Relaxed point defects in Na2Zn3SnAs4 (Cm)

Each is one defect in a periodic cell, named by the atoms that it adds and removes. Nearby atoms may have rearranged, and its site needn't be the most stable one. Unless it was free, the lattice is the bulk crystal's, which may come from another functional.

One As vacancy (As19Na10Sn5Zn15, charge +3), relaxed in r2SCAN:
49
Lattice="8.3697 6.226 0.0074 -5.3017 6.226 -6.4841 -3.068 8.3013 6.4767" pbc="T T T"
Zn -3.293 8.711 -4.334
As 3.567 8.319 -3.587
As -4.84 10.366 -3.625
Na 1.276 10.33 -3.262
Na 1.195 14.63 -3.189
As -1.081 4.071 -3.071
As -1.096 8.398 -3.103
As -1.001 12.472 -3.017
Zn -2.379 14.53 -2.611
Zn -1.842 6.243 -2.456
Zn -2.476 10.561 -2.496
Zn 3.082 8.248 -1.252
Zn -5.273 10.39 -1.282
Zn -5.237 14.528 -1.3
Zn 3.296 12.443 -0.758
As 2.249 10.331 -0.253
As 2.232 14.559 -0.255
As 2.2 6.208 -0.243
As -6.083 12.477 -0.23
Na -0.088 4.14 -0.067
As -2.584 6.223 -0.096
Na 0.032 12.42 -0.054
As -2.236 14.53 -0.052
Na -0.07 8.294 -0.028
As -2.295 10.379 -0.013
Na 0.01 16.646 -0.047
As -2.268 18.709 -0.004
As 6.071 8.222 0.08
Sn -3.622 12.512 0.811
Sn -3.617 16.606 0.771
Sn 4.606 6.176 0.882
Sn -3.759 8.423 0.936
Sn 4.633 10.264 0.949
Zn 1.59 6.22 2.196
Zn -6.333 12.037 2.154
Zn 1.589 14.523 2.211
Zn 1.651 10.375 2.25
As 0.549 8.297 2.862
As 0.546 12.446 2.868
Na -1.653 14.504 3.059
Na -1.786 6.253 3.188
Na -1.683 10.342 3.152
As 4.238 10.402 3.503
As 4.273 14.525 3.505
Zn 2.886 12.486 3.928
Zn 2.836 16.458 4.07
Zn -0.1 12.456 5.152
As -0.79 10.357 6.247
Na -3.023 8.307 6.348

One As vacancy (As19Na10Sn5Zn15, charge +1), loosely relaxed in r2SCAN:
49
Lattice="8.3697 6.226 0.0074 -5.3017 6.226 -6.4841 -3.068 8.3013 6.4767" pbc="T T T"
Zn -3.701 8.38 -4.312
Zn 4.696 10.342 -4.284
As -4.819 10.41 -3.61
As 3.727 12.471 -3.523
Na 1.398 10.362 -3.303
Na 1.302 14.564 -3.283
As -0.97 4.122 -2.994
Zn -2.242 6.219 -2.989
As -1.008 8.327 -3.019
As -1.061 12.444 -2.989
Zn -2.435 10.375 -2.627
Zn -2.454 14.476 -2.567
Zn 2.979 12.469 -1.264
Zn -5.366 14.508 -1.323
Zn 3.195 8.351 -1.212
Zn -5.041 10.308 -1.191
As 2.261 2.078 -0.246
As 2.212 6.25 -0.246
As 2.292 10.388 -0.171
As -6.109 12.42 -0.237
As 2.286 14.534 -0.18
Na -0.03 4.077 -0.054
Na -0.004 8.427 -0.079
As -2.42 10.298 -0.064
Na 8.318 6.272 0.002
Na -0.021 12.425 -0.004
As -2.329 14.51 -0.033
Na 0.015 16.554 -0.026
As 5.992 8.322 0.053
As -2.297 18.698 0.081
Sn -3.708 16.609 0.85
Sn 4.598 6.212 0.899
Sn -3.603 8.016 0.855
Sn 4.741 10.573 0.885
Sn -3.717 12.423 0.869
Zn 1.629 6.234 2.21
Zn 1.808 10.389 2.322
Zn 1.838 14.538 2.308
As 0.533 8.32 2.845
As 0.638 12.467 2.89
As 0.594 16.583 2.912
Na -1.694 10.366 3.062
Na -1.64 14.539 3.125
Na -1.771 6.186 3.346
As 4.25 10.352 3.484
As 4.311 14.529 3.481
Zn 2.964 12.466 4.046
Zn 2.906 16.601 3.985
Zn -0.103 12.476 5.141

One As vacancy (As19Na10Sn5Zn15, charge -1), loosely relaxed in r2SCAN:
49
Lattice="8.3697 6.226 0.0074 -5.3017 6.226 -6.4841 -3.068 8.3013 6.4767" pbc="T T T"
Zn -3.754 8.357 -4.307
Zn 4.639 10.329 -4.28
As -4.811 10.402 -3.587
As 3.73 12.465 -3.5
Na 1.417 10.352 -3.268
Na 1.26 14.572 -3.308
As -0.965 4.146 -2.988
As -0.998 8.333 -2.98
As -1.035 12.429 -3.007
Zn -2.234 6.232 -2.939
Zn -2.421 10.4 -2.576
Zn -2.339 14.532 -2.553
Zn -5.396 14.511 -1.321
Zn 3.276 8.355 -1.174
Zn -5.128 10.3 -1.175
Zn 2.918 12.524 -1.233
As 2.262 2.082 -0.223
As 2.211 6.257 -0.241
As 2.375 10.42 -0.178
As -6.114 12.441 -0.224
As 2.116 14.569 -0.229
Na 0.059 8.499 -0.059
Na -0.022 16.591 -0.067
Na -0.075 4.102 -0.042
Na 8.29 6.262 -0.004
As 5.988 8.2 0.039
As -2.481 10.304 -0.02
Na -0.038 12.376 -0.016
As -2.298 14.494 0.026
As -2.308 18.631 0.068
Sn -3.68 7.988 0.8
Sn 4.96 10.637 0.77
Sn 4.625 6.178 0.888
Sn -3.704 12.436 0.872
Sn -3.7 16.569 0.885
Zn 1.602 6.224 2.213
Zn 1.861 10.392 2.288
Zn 1.779 14.507 2.273
As 0.581 8.333 2.873
As 0.619 12.434 2.889
As 0.586 16.569 2.917
Na -1.707 10.342 3.049
Na -1.621 14.519 3.146
Na -1.785 6.215 3.321
As 4.294 10.395 3.405
As 4.269 14.538 3.46
Zn 2.987 12.459 4.016
Zn 2.954 16.592 3.974
Zn -0.104 12.468 5.154

One Zn vacancy (As20Na10Sn5Zn14, charge -2), relaxed in r2SCAN:
49
Lattice="8.3697 6.226 0.0074 -5.3017 6.226 -6.4841 -3.068 8.3013 6.4767" pbc="T T T"
Na 3.077 12.464 -6.299
Sn -0.617 8.318 -5.584
Zn -3.756 8.205 -4.276
Zn 4.597 10.473 -4.25
As -4.687 10.357 -3.559
As 3.675 8.331 -3.517
As 3.662 12.467 -3.327
Na 1.429 10.489 -3.186
Na 1.405 14.448 -3.243
As -1.033 12.462 -3.061
As -0.944 4.173 -3.006
As -0.93 8.301 -2.997
Zn -2.333 14.582 -2.565
Zn -2.37 6.248 -2.479
Zn -2.328 10.345 -2.548
Zn 2.894 8.308 -1.257
Zn -5.469 10.348 -1.291
Zn -5.433 14.515 -1.297
As 2.24 14.491 -0.262
As 2.278 2.081 -0.22
As 2.255 6.178 -0.223
As 2.246 10.394 -0.231
As -6.122 12.454 -0.209
Na 0.124 12.446 -0.138
Na 0.01 4.127 0.017
Na 0.026 8.325 0.032
As 6.092 8.31 0.007
As -2.287 10.361 0.003
As -2.293 14.516 -0.004
Na 0.016 16.571 0.044
As -2.282 18.679 -0.013
As -2.192 6.222 0.065
Sn 4.68 6.248 0.839
Sn -3.754 8.26 0.772
Sn 4.629 10.431 0.781
Sn -3.703 12.441 0.877
Zn 1.642 14.596 2.141
Zn 1.653 10.323 2.165
Zn 1.679 6.201 2.258
As 0.59 8.28 2.93
As 0.635 12.46 2.856
Na -1.695 6.22 3.135
Na -1.693 10.366 3.093
Na -1.667 14.526 3.128
As 4.337 10.395 3.419
As 4.341 14.543 3.412
Zn 2.991 12.487 3.894
Zn 2.991 16.626 3.916
Zn -0.085 12.429 5.114

One Zn vacancy (As20Na10Sn5Zn14, charge -1, atomic moments summing to 0.6 μB), relaxed in r2SCAN:
49
Lattice="8.3697 6.226 0.0074 -5.3017 6.226 -6.4841 -3.068 8.3013 6.4767" pbc="T T T"
Na 3.072 12.465 -6.312
Zn 4.597 10.492 -4.271
Zn -3.697 8.245 -4.231
As 3.676 8.331 -3.536
As -4.698 10.37 -3.546
As 3.657 12.47 -3.318
Na 1.4 10.466 -3.242
Na 1.386 14.448 -3.249
As -1.035 12.453 -3.054
As -0.96 4.166 -3.006
As -0.957 8.297 -2.991
Zn -2.375 6.232 -2.473
Zn -2.347 10.351 -2.522
Zn -2.335 14.575 -2.544
Zn 2.909 8.319 -1.278
Zn -5.465 10.357 -1.271
Zn -5.416 14.55 -1.312
As 2.266 10.409 -0.257
As 2.238 14.469 -0.275
As 2.268 2.086 -0.198
As 2.256 6.194 -0.212
As -6.121 12.474 -0.225
Na 0.088 12.433 -0.116
Na 0.009 4.13 0.013
Na 0.024 8.326 0.022
As 6.099 8.293 0.005
As -2.297 10.342 0.013
As -2.293 14.502 0.003
Na 0.019 16.562 0.021
As -2.281 18.662 -0.016
As -2.197 6.207 0.058
Sn 4.687 6.231 0.839
Sn -3.763 8.234 0.769
Sn 4.647 10.407 0.785
Sn -3.708 12.431 0.878
Sn -3.683 16.601 0.892
Zn 1.664 14.603 2.133
Zn 1.697 10.362 2.167
Zn 1.735 6.214 2.278
As 0.609 8.291 2.912
As 0.63 12.462 2.869
Na -1.708 6.235 3.126
Na -1.71 10.38 3.097
Na -1.682 14.516 3.125
As 4.329 10.386 3.417
As 4.327 14.538 3.411
Zn 2.983 12.48 3.898
Zn 2.978 16.622 3.918
Zn -0.07 12.452 5.135

One Sn vacancy (As20Na10Sn4Zn15, charge -4), loosely relaxed in r2SCAN:
49
Lattice="8.3697 6.226 0.0074 -5.3017 6.226 -6.4841 -3.068 8.3013 6.4767" pbc="T T T"
Sn -0.713 8.319 -5.573
Zn -3.764 8.313 -4.259
Zn 4.717 10.4 -4.277
As -4.763 10.387 -3.506
As 3.669 12.451 -3.486
Na 1.437 10.423 -3.296
As -0.918 4.16 -3.059
As -1.007 12.472 -3.125
Na 1.356 14.539 -3.124
As -1.019 8.292 -2.987
Zn -2.282 6.161 -2.471
Zn -2.315 10.425 -2.529
Zn -2.328 14.557 -2.534
Zn 2.939 8.337 -1.34
Zn -4.905 10.094 -1.007
Zn 3.47 12.659 -0.996
As 2.219 6.216 -0.262
As 2.084 14.487 -0.27
As 2.187 2.074 -0.243
As 2.284 10.402 -0.228
As -6.076 12.398 -0.247
As -2.466 10.345 -0.053
Na -0.035 12.433 -0.129
Na 0.088 16.532 -0.08
Na -0.141 4.272 0.01
As -2.464 6.259 0.025
Na -0.191 8.347 0.027
As 6.091 8.306 0.031
As -2.318 14.601 0.024
As -2.342 18.624 0.04
Na -0.046 20.703 0.003
Sn 4.67 6.236 0.779
Sn -3.64 12.457 0.806
Sn 4.711 10.392 0.883
Zn 1.658 6.171 2.232
Zn 1.657 10.39 2.224
Zn 2.129 14.525 2.163
As 0.628 12.511 2.841
As 0.607 8.286 2.906
Na -1.86 10.214 2.921
As 0.692 16.563 2.892
Na -1.843 6.302 3.052
Na -1.617 14.554 3.058
As 4.248 10.404 3.471
As 4.322 14.511 3.559
Zn 2.962 12.528 3.988
Zn 3.057 16.577 3.964
Zn -0.205 12.409 5.055
Zn -0.205 8.264 5.152

One Sn vacancy (As20Na10Sn4Zn15, charge -3, atomic moments summing to 0.6 μB), loosely relaxed in r2SCAN:
49
Lattice="8.3697 6.226 0.0074 -5.3017 6.226 -6.4841 -3.068 8.3013 6.4767" pbc="T T T"
Sn -0.709 8.303 -5.603
Zn -3.752 8.323 -4.263
Zn 4.744 10.408 -4.273
As -4.768 10.385 -3.495
As 3.675 12.449 -3.493
Na 1.434 10.411 -3.306
As -1.033 12.46 -3.105
Na 1.346 14.524 -3.122
As -0.924 4.145 -3.045
As -1.014 8.29 -3.014
Zn -2.285 6.157 -2.474
Zn -2.335 10.396 -2.518
Zn -2.356 14.551 -2.515
Zn 2.961 8.349 -1.341
Zn -5.49 14.504 -1.326
Zn -4.891 10.119 -0.995
Zn 3.485 12.678 -1.01
As -6.087 12.4 -0.254
As 2.096 14.49 -0.268
As 2.191 2.087 -0.248
As 2.22 6.23 -0.249
As 2.283 10.415 -0.243
Na -0.049 12.429 -0.138
Na 0.078 16.524 -0.076
Na -0.144 4.275 0.013
As -2.47 6.282 0.025
Na -0.183 8.343 0.012
As -2.478 10.321 -0.028
As -2.317 14.579 0.03
As -2.329 18.636 0.009
Na -0.046 20.707 0.005
As 6.086 8.292 0.07
Sn 4.664 6.228 0.797
Sn -3.657 12.446 0.821
Sn 4.706 10.388 0.859
Zn 1.689 10.393 2.212
Zn 2.139 14.542 2.165
Zn 1.681 6.185 2.254
As 0.624 12.508 2.828
As 0.601 8.298 2.902
Na -1.844 10.226 2.934
As 0.703 16.564 2.893
Na -1.831 6.293 3.038
Na -1.642 14.569 3.071
As 4.246 10.391 3.453
As 4.311 14.502 3.523
Zn 2.932 12.501 3.959
Zn 3.048 16.568 4.01
Zn -0.195 12.443 5.058

One interstitial As atom (As21Na10Sn5Zn15, charge +1), loosely relaxed in r2SCAN:
51
Lattice="8.3697 6.226 0.0074 -5.3017 6.226 -6.4841 -3.068 8.3013 6.4767" pbc="T T T"
Zn -4.023 8.41 -4.491
Zn -3.507 4.183 -4.17
As -1.621 10.327 -3.755
As -5.129 10.425 -3.636
As 3.805 12.517 -3.539
Na 1.63 10.387 -3.44
Na 1.354 14.517 -3.364
As -0.946 4.274 -3.053
As -0.645 12.484 -3.089
As -0.532 8.226 -3.044
Zn -2.347 14.364 -2.644
Zn -2.26 6.413 -2.504
Zn -3.218 10.34 -2.07
Zn 2.917 8.317 -1.367
Zn -5.715 10.364 -1.298
Zn 2.922 12.468 -1.341
Zn -5.411 14.479 -1.344
Na 0.093 4.229 -0.229
As 2.393 6.229 -0.206
As 2.355 10.385 -0.212
As -6.117 12.466 -0.183
As 2.232 14.495 -0.18
As 6.276 8.387 -0.065
As -2.178 14.395 -0.133
As -2.198 18.643 -0.073
As -2.205 6.288 0.041
Na 0.038 8.398 -0.012
Na 0.04 12.354 0.022
Na -8.325 14.472 -0.02
Na -0.045 16.567 0.036
As -2.317 10.34 0.116
Sn 4.869 6.317 0.757
Sn 4.789 10.398 0.817
Sn -3.684 12.49 0.85
Sn -3.516 16.492 0.788
Sn -3.727 8.269 0.905
Zn 1.303 6.195 2.013
Zn 1.824 10.356 2.278
Zn 1.714 14.485 2.318
As 0.613 8.309 2.879
As 0.621 12.399 2.894
As 0.693 16.613 2.898
Na -1.481 14.431 3.039
Na -1.879 6.307 3.197
Na -1.713 10.411 3.209
As 4.292 10.281 3.404
As 4.298 14.533 3.49
Zn 2.99 12.412 3.911
Zn 3.027 16.682 3.916
Zn 0.111 12.429 5.22
As -0.683 10.36 6.284

One interstitial As atom (As21Na10Sn5Zn15, charge +3), relaxed in r2SCAN:
51
Lattice="8.3697 6.226 0.0074 -5.3017 6.226 -6.4841 -3.068 8.3013 6.4767" pbc="T T T"
Sn -0.888 8.293 -5.661
Zn -4.88 8.291 -5.054
Zn -3.408 4.136 -4.136
As -4.597 10.299 -3.534
As 3.756 12.525 -3.53
As 3.779 8.364 -3.44
Na 1.415 10.331 -3.352
Na 1.143 14.646 -3.087
As -1.044 8.299 -3.02
As -0.877 12.586 -3.003
Zn -2.356 14.626 -2.484
Zn -2.056 6.001 -2.427
As -3.503 8.294 -2.398
Zn -2.034 10.591 -2.437
Zn -5.605 10.397 -1.304
Zn 2.769 12.408 -1.29
Zn -5.464 14.486 -1.342
Zn 2.969 8.307 -1.234
Na 0.044 4.473 -0.215
As -6.136 12.456 -0.169
As 2.194 14.526 -0.17
As 2.389 6.234 -0.136
As 2.309 10.35 -0.119
As -2.286 10.367 0.037
As -2.375 14.605 0.036
As -2.275 6.226 0.061
Na 0.022 8.297 0.08
Na -0.073 12.47 0.065
As -2.359 18.563 0.054
As 6.329 8.316 0.162
Na -0.065 16.588 0.159
Sn -3.68 12.479 0.785
Sn 4.818 6.232 0.876
Sn -3.75 8.308 0.867
Sn 4.731 10.373 0.937
Zn 1.912 6.245 2.331
Zn 1.715 10.351 2.342
Zn 1.722 14.542 2.371
As 0.627 8.224 2.916
As 0.609 12.446 2.898
Na -1.617 10.318 3.069
Na -1.583 14.505 3.055
Na -1.742 6.275 3.153
As -3.919 12.354 3.399
As 4.325 10.429 3.52
As 4.322 14.51 3.463
Zn 2.951 12.471 3.968
Zn 3.085 16.58 4.071
Zn -0.103 12.476 5.151
As -0.997 10.376 6.109
Na 5.224 14.202 6.247

One interstitial As atom (As21Na10Sn5Zn15, charge -1), loosely relaxed in r2SCAN:
51
Lattice="8.3697 6.226 0.0074 -5.3017 6.226 -6.4841 -3.068 8.3013 6.4767" pbc="T T T"
Zn 4.462 10.395 -4.419
Zn -3.6 8.349 -4.203
As -4.885 10.405 -3.648
As 3.571 12.486 -3.638
Na 1.355 10.847 -3.385
Na 1.338 14.532 -3.265
As 0.381 8.316 -3.107
As -1.055 12.476 -3.06
As -0.94 4.231 -2.831
Zn -2.412 14.514 -2.644
Zn -2.587 5.994 -2.475
Zn -2.617 10.645 -2.484
As -1.844 8.324 -2.359
Zn 2.602 8.277 -1.569
Zn -5.268 10.394 -1.272
Zn 3.246 12.377 -1.227
Zn -4.989 14.524 -1.184
As 2.297 6.197 -0.287
As 2.334 14.489 -0.272
As 2.34 10.305 -0.225
As -6.067 12.488 -0.243
Na 0.078 12.389 -0.079
As -2.265 14.358 -0.119
As -2.149 18.833 -0.119
As 2.668 2.082 -0.004
Na 0.107 4.124 -0.043
As -2.412 6.119 0.046
Na -0.086 8.3 0.032
As -2.391 10.505 0.046
Na 0.101 16.517 -0.019
As 6.147 8.251 0.087
Sn 4.666 6.243 0.834
Sn -3.649 8.335 0.864
Sn -3.208 16.631 0.87
Sn 4.688 10.264 0.998
Sn -3.76 12.493 1.068
Zn 1.517 6.218 2.105
Zn 1.686 10.299 2.191
Zn 1.784 14.477 2.179
As 0.512 8.297 2.882
As 0.71 12.4 2.882
As 0.799 16.559 2.891
Na -1.504 14.128 3.09
Na -1.774 6.234 3.221
Na -1.635 10.398 3.179
As 4.408 14.584 3.451
As 4.285 10.331 3.59
Zn 3.077 12.506 3.868
Zn 3.029 16.676 4.004
Zn 0.273 12.417 5.254
Na -2.912 8.396 6.37

One interstitial As atom (As21Na10Sn5Zn15, charge -3), loosely relaxed in r2SCAN:
51
Lattice="8.3697 6.226 0.0074 -5.3017 6.226 -6.4841 -3.068 8.3013 6.4767" pbc="T T T"
Sn -0.506 8.306 -5.305
Zn -3.535 8.317 -4.487
Zn 4.596 10.37 -4.335
As -4.775 10.369 -3.66
As 3.633 12.499 -3.658
Na 1.414 10.804 -3.537
Na 1.383 14.532 -3.262
As -0.988 12.489 -3.023
As -0.978 4.228 -2.929
As 0.6 8.303 -2.896
Zn -2.402 14.492 -2.574
As -1.769 8.32 -2.481
Zn -2.553 6.023 -2.434
Zn -2.541 10.638 -2.442
Zn 2.619 8.278 -1.454
Zn -5.366 10.397 -1.337
Zn 3.213 12.418 -1.264
Zn -5.163 14.615 -1.224
As -6.125 12.48 -0.277
As 2.33 14.517 -0.265
As 2.387 6.168 -0.244
As 2.441 10.348 -0.174
Na 0.086 4.172 -0.119
Na 0.077 12.424 -0.074
As -2.325 14.392 -0.076
As -2.305 18.761 -0.114
Na -0.037 8.34 0.016
As -2.323 6.167 0.07
As 6.19 8.294 0.145
As -2.341 10.549 0.074
Na -0.078 16.549 0.149
Sn -3.614 8.366 0.824
Sn 4.715 6.252 0.851
Sn 4.749 10.312 1.048
Sn -3.785 12.515 0.959
Zn 1.571 6.212 2.1
Zn 1.721 10.313 2.212
Zn 1.848 14.464 2.235
As 0.561 8.283 2.862
As 0.716 12.4 2.873
As 0.851 16.542 2.98
Na -1.503 14.096 3.056
Na -1.714 6.233 3.186
Na -1.698 10.4 3.175
As 4.401 14.527 3.419
As 4.329 10.313 3.64
Zn 3.078 12.467 3.894
Zn 3.08 16.644 4.066
Zn 0.337 12.308 5.293
As -0.996 10.393 6.01
Na -3.054 8.326 6.328

One interstitial Na atom (As20Na11Sn5Zn15, charge +1), relaxed in r2SCAN:
51
Lattice="8.3697 6.226 0.0074 -5.3017 6.226 -6.4841 -3.068 8.3013 6.4767" pbc="T T T"
Sn -0.704 8.271 -5.56
Zn -4.123 8.283 -4.634
Zn 4.801 10.333 -4.198
As -4.619 10.382 -3.544
As 3.732 12.422 -3.537
Na 1.402 10.322 -3.365
Na 1.279 14.552 -3.328
As -0.862 8.285 -2.965
As -0.914 12.512 -2.993
Zn -2.135 6.145 -2.606
Zn -2.14 10.448 -2.587
Zn -2.339 14.55 -2.532
Na -3.636 8.285 -1.834
Zn 2.97 8.288 -1.293
Zn -5.574 10.391 -1.332
Zn 2.796 12.385 -1.318
Zn -5.365 14.478 -1.318
As 2.302 6.218 -0.191
As 2.258 10.342 -0.171
As -6.123 12.445 -0.199
As 2.292 14.512 -0.157
Na -0.009 4.263 -0.053
Na 0.021 8.285 0.027
As -2.271 10.326 0.048
Na -0.051 12.443 0.047
As -2.336 14.517 0.011
Na -0.061 16.551 0.047
As -2.335 18.614 0.042
Na -0.035 20.605 -0.001
As -2.282 6.234 0.05
As 6.136 8.305 0.058
Sn -3.681 12.416 0.837
Sn 4.715 6.234 0.887
Sn 4.688 10.39 0.885
Sn -3.668 8.297 1.068
Zn 1.722 6.245 2.251
Zn 1.717 10.364 2.307
Zn 1.704 14.512 2.334
As 0.608 8.29 2.897
As 0.615 12.442 2.905
As 0.62 16.593 2.924
Na -1.657 6.21 3.124
Na -1.642 10.383 3.132
Na -1.663 14.505 3.115
As -3.996 12.373 3.44
As 4.329 10.384 3.486
As 4.311 14.514 3.609
Zn 2.962 12.432 3.986
Zn 2.948 16.604 4.003
Zn -0.027 12.46 5.188
As -0.83 10.36 6.171

One interstitial Zn atom (As20Na10Sn5Zn16, charge +2), relaxed in r2SCAN:
51
Lattice="8.3697 6.226 0.0074 -5.3017 6.226 -6.4841 -3.068 8.3013 6.4767" pbc="T T T"
Sn -0.811 8.273 -5.569
Zn -5.108 8.298 -5.13
Zn 4.844 10.4 -4.178
As -4.697 10.334 -3.588
As 3.652 12.498 -3.577
As 3.793 8.34 -3.45
Zn -3.361 8.296 -3.253
Na 1.411 10.343 -3.312
As -0.933 4.136 -3.038
Na 1.115 14.554 -2.995
As -0.904 8.29 -2.934
As -0.968 12.493 -2.944
Zn -2.346 14.591 -2.458
Zn -2.182 6.129 -2.414
Zn -2.187 10.457 -2.414
Zn -5.519 10.347 -1.321
Zn 2.934 12.453 -1.266
Zn 2.978 8.327 -1.243
As 2.101 2.073 -0.273
Na 0.054 4.532 -0.236
As -6.098 12.43 -0.198
As 2.233 14.525 -0.155
Na -0.071 20.355 -0.19
As 2.4 6.259 -0.127
As 2.373 10.382 -0.117
As -2.266 6.255 0.076
Na 0.045 8.349 0.096
As -2.273 10.371 0.069
Na -0.011 12.432 0.072
As -2.34 14.578 0.07
As -2.37 18.57 0.064
As 6.287 8.302 0.153
Na -0.032 16.59 0.158
Sn -3.677 12.473 0.841
Sn -3.711 8.321 0.892
Sn 4.796 6.214 0.956
Sn 4.768 10.401 0.989
Zn 1.799 6.215 2.32
Zn 1.726 10.365 2.34
Zn 1.712 14.522 2.346
As 0.641 8.268 2.934
As 0.612 12.446 2.934
Na -1.674 6.255 3.145
Na -1.636 10.367 3.113
Na -1.591 14.528 3.09
As 4.351 14.508 3.487
As 4.337 10.415 3.567
Zn 2.955 12.478 3.986
Zn 3.102 16.592 4.02
Zn -0.19 8.284 5.151
Zn -0.073 12.462 5.205

One interstitial Sn atom (As20Na10Sn6Zn15, charge +4), loosely relaxed in r2SCAN:
51
Lattice="8.3697 6.226 0.0074 -5.3017 6.226 -6.4841 -3.068 8.3013 6.4767" pbc="T T T"
Sn -0.842 8.237 -5.611
Sn -5.109 8.304 -5.185
Zn 4.853 10.353 -4.264
As -4.642 10.328 -3.563
As 3.694 12.489 -3.559
As 3.725 8.343 -3.516
Na 1.395 10.332 -3.404
As -0.852 8.25 -2.985
As -1.008 12.529 -3.003
Zn -3.333 8.314 -2.934
Na 0.95 14.606 -2.931
Zn -2.104 6.102 -2.458
Zn -2.446 14.63 -2.54
Zn -1.954 10.428 -2.395
Zn 2.935 8.354 -1.307
Zn -5.618 10.315 -1.335
Zn 2.761 12.47 -1.302
Na 0.074 4.66 -0.471
As -6.144 12.414 -0.266
As 2.383 6.301 -0.168
As 2.282 10.389 -0.188
As 2.132 14.52 -0.188
As -2.473 18.553 -0.052
As -2.31 6.238 0.01
Na -0.001 8.349 0.037
As 6.15 8.314 -0.006
As -2.313 10.335 0.029
Na -0.103 12.425 0.026
As -2.378 14.571 -0.033
Na -0.117 16.594 0.116
Sn -3.707 12.463 0.728
Sn -3.782 8.295 0.799
Sn 4.756 6.197 0.915
Sn 4.665 10.438 0.923
Zn 1.829 6.254 2.27
Zn 1.643 10.36 2.271
Zn 1.637 14.503 2.307
As 0.565 8.249 2.846
As 0.51 12.428 2.857
Na -1.73 6.245 3.046
Na -1.708 10.341 3.024
Na -1.605 14.511 2.996
As -4.038 12.406 3.322
As 4.275 14.493 3.381
As 4.259 10.43 3.494
Zn 2.87 12.476 3.848
Zn 3.055 16.576 3.841
Zn -0.194 8.219 5.075
Zn 0.076 12.566 5.183
As -0.94 10.391 6.025
Na 5.145 13.975 6.061

One interstitial Sn atom (As20Na10Sn6Zn15, charge +2), relaxed in r2SCAN:
51
Lattice="8.3697 6.226 0.0074 -5.3017 6.226 -6.4841 -3.068 8.3013 6.4767" pbc="T T T"
Sn -0.783 8.284 -5.612
Zn -4.651 8.291 -4.922
Zn -3.425 4.105 -4.173
As -4.663 10.408 -3.606
As 3.695 12.41 -3.599
As 3.783 8.337 -3.465
Na 1.442 10.306 -3.385
Na 1.177 14.62 -3.18
As -0.84 8.291 -3.003
As -0.871 12.575 -3.01
Zn -2.033 6.058 -2.552
Zn -2.025 10.543 -2.546
Zn -2.335 14.608 -2.514
Sn -3.572 8.287 -2.111
Zn 2.977 8.319 -1.255
Zn -5.632 10.402 -1.35
Zn 2.745 12.389 -1.332
Zn -5.372 14.494 -1.32
Na 0.041 4.436 -0.18
As 2.395 6.242 -0.16
As -6.08 12.455 -0.181
As 2.337 10.353 -0.116
As 2.226 14.524 -0.142
Na -0.028 20.458 -0.13
As -2.247 10.357 0.038
As -2.332 14.574 0.009
As -2.332 18.585 0.049
As -2.264 6.244 0.055
Na 0.057 8.304 0.059
As 6.314 8.321 0.146
Na -0.047 12.462 0.065
Na -0.051 16.595 0.141
Sn -3.633 12.45 0.805
Sn 4.816 6.251 0.874
Sn 4.765 10.386 0.936
Sn -3.703 8.319 1.001
Zn 1.845 6.275 2.284
Zn 1.741 10.367 2.337
Zn 1.727 14.524 2.404
As 0.635 8.278 2.907
As 0.624 12.442 2.907
Na -1.685 6.278 3.134
Na -1.606 10.339 3.126
Na -1.583 14.521 3.078
As -3.917 12.349 3.418
As 4.349 10.421 3.528
As 4.325 14.514 3.567
Zn 2.966 12.451 3.989
Zn 3.041 16.599 4.086
Zn -0.051 12.467 5.176
As -0.898 10.373 6.153

One interstitial Sn atom (As20Na10Sn6Zn15, charge +3, atomic moments summing to 0.6 μB), loosely relaxed in r2SCAN:
51
Lattice="8.3697 6.226 0.0074 -5.3017 6.226 -6.4841 -3.068 8.3013 6.4767" pbc="T T T"
Sn -0.749 8.259 -5.575
Sn -5.161 8.26 -5.148
Zn 4.867 10.311 -4.259
As -4.544 10.345 -3.527
As 3.82 12.44 -3.484
Na 1.386 10.402 -3.385
Zn -3.239 8.287 -3.075
As -0.981 12.539 -3.03
As -0.79 8.267 -2.943
Na 0.956 14.651 -2.939
Zn -2.442 14.604 -2.554
Zn -2.058 6.091 -2.391
Zn -2.003 10.455 -2.384
Zn -5.409 14.472 -1.363
Zn 3.013 8.359 -1.32
Zn -5.506 10.335 -1.314
Zn 2.792 12.47 -1.299
Na 0.041 4.57 -0.403
As -6.103 12.422 -0.252
As 2.307 6.287 -0.229
As 2.186 10.393 -0.234
As 2.164 14.535 -0.202
As 5.917 8.349 -0.149
As -2.46 18.606 -0.055
Na 0.013 8.304 0.026
Na -0.092 12.454 0.014
As -2.349 14.56 -0.03
Na -0.109 16.629 0.021
As -2.31 6.217 0.08
As -2.273 10.337 0.067
Sn -3.758 8.301 0.819
Sn -3.669 12.461 0.774
Sn 4.689 6.222 0.864
Sn 4.571 10.437 0.881
Zn 1.824 6.262 2.233
Zn 1.583 10.36 2.236
Zn 1.586 14.514 2.264
As 0.552 8.241 2.853
As 0.488 12.434 2.854
As 0.539 16.64 2.86
Na -1.719 6.217 3.082
Na -1.704 10.326 3.098
Na -1.634 14.495 3.05
As -4.036 12.362 3.359
As 4.232 14.51 3.396
As 4.214 10.431 3.463
Zn 2.845 12.482 3.842
Zn 2.921 16.565 3.776
Zn 0.052 12.526 5.188
As -0.851 10.378 6.128
Na 5.191 14.014 6.075
